Relaxed point defects in Ta3N2 (R-3c)

Each is one defect in a periodic cell, named by the atoms that it adds and removes. Nearby atoms may have rearranged, and its site needn't be the most stable one. Unless it was free, the lattice is the bulk crystal's, which may come from another functional.

Cu in place of one Ta atom (CuN24Ta35), relaxed in r2SCAN:
60
Lattice="2.6161 7.5521 -5.1757 -5.2323 6.0417 5.1757 5.2323 6.0417 5.1757" pbc="T T T"
Ta 3.505 9.049 -3.836
N 2.576 7.533 -2.696
Ta 1.766 6.093 -1.281
Ta 1.783 8.997 -1.324
Ta -0.852 10.576 -1.286
Ta 4.4 10.584 -1.334
Ta 1.731 12.074 -1.292
N -0.01 6.043 -0.077
N 2.625 10.562 -0.106
N 0.005 3.008 0.082
N 2.565 7.552 0.083
N -0.009 12.092 0.084
N 5.225 12.06 0.064
Ta 3.507 6.05 1.231
Ta 0.859 4.553 1.287
Ta -1.726 6.043 1.292
Ta 0.834 7.537 1.301
Ta -1.754 9.09 1.302
Ta 3.452 9.062 1.273
Ta 0.891 10.589 1.284
Ta 6.126 10.556 1.302
Ta 3.488 12.045 1.287
Ta -1.774 12.081 1.305
Ta 0.841 13.631 1.299
Ta 6.064 13.603 1.275
Ta 3.508 15.085 1.295
N -2.6 4.525 2.514
N 2.635 4.559 2.482
N -0.01 9.079 2.51
N 5.219 9.052 2.499
N 2.611 13.575 2.506
N 0.031 15.145 2.622
N -0.01 6.038 2.672
N -2.606 10.581 2.687
N 2.611 10.573 2.656
N 5.233 15.097 2.66
Ta -3.476 6.018 3.892
Ta 1.753 6.014 3.874
Ta -0.869 7.573 3.883
Ta 4.373 7.574 3.866
Ta -3.512 9.066 3.885
Ta 1.722 9.06 3.871
Ta -0.835 10.561 3.906
Ta 4.369 10.556 3.876
Ta 1.743 12.097 3.89
Ta 4.327 13.591 3.879
Ta 1.773 15.111 3.857
Cu -0.576 13.891 4.198
N -2.632 7.558 5.107
N 2.613 7.553 5.08
N 0.032 12.025 5.121
N 2.619 16.618 5.109
N 0.024 9.047 5.257
N 2.61 13.602 5.254
Ta 3.482 9.034 6.468
Ta -1.746 9.063 6.452
Ta 0.87 10.568 6.486
Ta 0.847 13.552 6.469
N -0.007 12.076 7.833
Ta -0.89 10.576 9.055

Cu in place of one N atom (CuN23Ta36), relaxed in r2SCAN:
60
Lattice="2.6161 7.5521 -5.1757 -5.2323 6.0417 5.1757 5.2323 6.0417 5.1757" pbc="T T T"
Cu 2.616 7.548 -2.643
Ta -0.883 10.621 -1.3
Ta 4.362 10.605 -1.297
Ta 1.78 5.892 -1.169
Ta 1.604 9.103 -1.167
N -0.039 6.017 -0.056
N 2.626 10.616 -0.063
N -0.038 3.051 0.064
N 2.618 7.55 0.1
N 5.216 12.043 0.065
N 0.049 12.101 0.065
Ta 0.992 1.641 1.219
Ta -1.687 11.915 1.218
Ta 5.927 13.633 1.223
Ta 0.864 4.547 1.302
Ta -1.724 6.027 1.304
Ta 3.52 6.036 1.28
Ta 0.856 7.527 1.28
Ta -1.755 9.039 1.287
Ta 3.483 9.083 1.29
Ta 0.892 10.57 1.296
Ta 6.124 10.552 1.311
Ta 3.465 12.071 1.308
Ta 0.879 13.628 1.305
N -2.636 4.536 2.513
N 2.617 4.547 2.507
N 5.232 9.037 2.507
N 0.002 9.055 2.496
N 2.633 13.606 2.517
N 0.005 6.046 2.667
N -2.608 10.512 2.658
N 2.614 10.567 2.662
N 0.044 15.141 2.657
N 5.181 15.129 2.675
Ta -0.891 4.539 3.866
Ta -3.474 6.033 3.874
Ta 1.755 6.019 3.881
Ta -0.853 7.573 3.869
Ta 4.353 7.566 3.882
Ta -3.524 9.027 3.866
Ta 1.715 9.064 3.867
Ta 4.361 10.543 3.868
Ta -0.846 10.556 3.872
Ta 1.76 12.101 3.861
Ta 4.346 13.569 3.889
Ta 1.788 15.094 3.866
Ta -0.763 13.701 4.005
N -2.574 7.548 5.078
N 2.593 7.586 5.075
N 0.031 12.057 5.106
N 2.587 16.597 5.085
N 0 9.077 5.231
N 2.622 13.572 5.248
Ta 0.866 7.583 6.466
Ta -1.722 9.069 6.476
Ta 3.456 9.051 6.485
Ta 0.86 10.597 6.468
Ta 0.873 13.569 6.46
N 0.001 12.089 7.845
Ta -0.896 10.587 9.054
